Relaxed point defects in RbCu2Br3 (Pnma)

Each is one defect in a periodic cell, named by the atoms that it adds and removes. Nearby atoms may have rearranged, and its site needn't be the most stable one. Unless it was free, the lattice is the bulk crystal's, which may come from another functional.

Se in place of one Br atom (Br23Cu16Rb8Se, charge -1), loosely relaxed in r2SCAN+rVV10:
48
Lattice="0 10.3036 0 0 5.1518 -10.1573 -12.3504 0 0" pbc="T T T"
Br -10.93 6.438 -10.012
Br -10.99 11.589 -10.006
Rb -8.427 9.039 -9.9
Rb -8.436 14.142 -9.893
Cu -0.108 5.124 -8.478
Cu -0.101 7.716 -8.467
Br -5.141 14.03 -8.451
Br -5.147 9.166 -8.44
Cu -0.123 10.274 -8.432
Cu -0.11 12.876 -8.429
Br -7.957 6.45 -7.678
Br -8.229 11.602 -7.712
Br -1.926 6.424 -7.551
Br -1.993 11.584 -7.594
Br -11.237 3.884 -6.814
Br -11.236 8.979 -6.816
Cu -6.393 10.285 -6.731
Cu -6.4 12.923 -6.746
Cu -5.995 5.176 -6.627
Cu -6.001 7.709 -6.598
Rb -2.39 3.832 -5.342
Rb -2.39 9.042 -5.345
Se -4.614 6.431 -5.227
Br -4.842 11.593 -5.229
Br -7.662 3.723 -4.91
Br -7.664 9.147 -4.917
Rb -9.835 6.438 -4.779
Rb -10.139 11.591 -4.806
Cu -5.885 5.179 -3.695
Cu -5.862 7.691 -3.682
Cu -6.137 2.584 -3.351
Cu -6.15 10.266 -3.351
Br -1.098 11.598 -3.368
Br -1.181 6.444 -3.304
Br -10.401 3.888 -2.597
Br -10.398 9.014 -2.596
Br -4.258 3.716 -2.39
Br -4.257 9.142 -2.396
Br -7.27 6.433 -1.94
Br -7.371 1.275 -1.715
Cu -12.244 2.578 -1.718
Cu -12.251 5.177 -1.722
Cu -12.253 7.728 -1.729
Cu -12.236 10.33 -1.714
Rb -3.894 6.436 -0.419
Br -1.396 3.838 -0.157
Br -1.394 9.039 -0.163
Rb -4.051 1.286 -0.076

Se in place of one Br atom (Br23Cu16Rb8Se, charge +1), loosely relaxed in r2SCAN+rVV10:
48
Lattice="0 10.3036 0 0 5.1518 -10.1573 -12.3504 0 0" pbc="T T T"
Br -10.973 11.59 -10.001
Br -10.989 6.433 -9.925
Rb -8.456 8.987 -9.85
Rb -8.459 14.202 -9.848
Cu -0.23 5.114 -8.451
Cu -0.151 10.295 -8.457
Cu -0.127 12.871 -8.451
Cu -0.204 7.738 -8.434
Br -5.082 9.011 -8.328
Br -5.057 14.191 -8.306
Br -8.191 11.599 -7.755
Br -2.037 6.442 -7.557
Br -1.989 11.587 -7.564
Br -7.921 6.452 -7.546
Br -11.247 3.902 -6.856
Br -11.221 8.982 -6.874
Cu -6.343 10.335 -6.803
Cu -6.358 12.871 -6.817
Cu -6.054 5.123 -6.423
Cu -6.06 7.769 -6.428
Rb -2.233 3.815 -5.327
Rb -2.209 9.061 -5.322
Se -4.555 6.455 -5.228
Br -4.802 11.596 -5.24
Br -7.655 3.672 -4.947
Br -7.657 9.216 -4.947
Rb -10.001 6.438 -4.774
Rb -10.253 11.596 -4.844
Cu -5.919 5.126 -3.853
Cu -5.928 7.764 -3.84
Cu -6.084 2.553 -3.356
Cu -6.089 10.311 -3.347
Br -1.199 6.417 -3.228
Br -1.17 11.596 -3.229
Br -10.389 3.852 -2.574
Br -10.383 9.044 -2.58
Br -4.27 3.855 -2.499
Br -4.262 9.012 -2.511
Br -7.247 6.428 -2.189
Br -7.332 1.285 -1.733
Cu -12.216 2.567 -1.651
Cu -12.229 5.141 -1.672
Cu -12.227 7.73 -1.715
Cu -12.218 10.311 -1.648
Rb -3.947 1.29 -0.293
Rb -3.937 6.444 -0.297
Br -1.427 9.015 -0.156
Br -1.428 3.849 -0.143

Se in place of one Br atom (Br23Cu16Rb8Se, atomic moments summing to 0.9 μB), loosely relaxed in r2SCAN+rVV10:
48
Lattice="0 10.3036 0 0 5.1518 -10.1573 -12.3504 0 0" pbc="T T T"
Br -10.96 6.438 -9.955
Br -10.981 11.591 -10.003
Rb -8.463 8.997 -9.864
Rb -8.46 14.189 -9.867
Cu -0.188 5.119 -8.462
Cu -0.17 7.726 -8.44
Br -5.101 9.028 -8.374
Cu -0.137 10.282 -8.439
Cu -0.118 12.867 -8.433
Br -5.088 14.168 -8.358
Br -8.187 11.602 -7.75
Br -2.005 6.432 -7.561
Br -7.942 6.453 -7.577
Br -1.986 11.581 -7.558
Br -11.211 8.973 -6.853
Br -11.234 3.902 -6.843
Cu -6.333 10.327 -6.8
Cu -6.351 12.882 -6.799
Cu -6.073 5.131 -6.451
Cu -6.07 7.766 -6.452
Rb -2.273 3.829 -5.335
Rb -2.255 9.044 -5.325
Se -4.59 6.45 -5.218
Br -4.808 11.594 -5.237
Br -7.669 3.672 -4.935
Br -7.669 9.217 -4.939
Rb -9.961 6.438 -4.768
Rb -10.241 11.595 -4.847
Cu -5.937 5.134 -3.82
Cu -5.945 7.747 -3.8
Cu -6.084 2.557 -3.352
Cu -6.088 10.308 -3.352
Br -1.177 6.433 -3.28
Br -1.164 11.6 -3.259
Br -10.385 3.856 -2.586
Br -10.398 9.044 -2.585
Br -4.265 3.836 -2.467
Br -4.265 9.034 -2.462
Br -7.251 6.424 -2.098
Br -7.318 1.283 -1.712
Cu -12.227 2.576 -1.663
Cu -12.227 5.159 -1.708
Cu -12.239 7.726 -1.722
Cu -12.242 10.319 -1.648
Rb -3.921 1.293 -0.261
Rb -3.923 6.442 -0.301
Br -1.414 3.865 -0.148
Br -1.421 9.005 -0.15
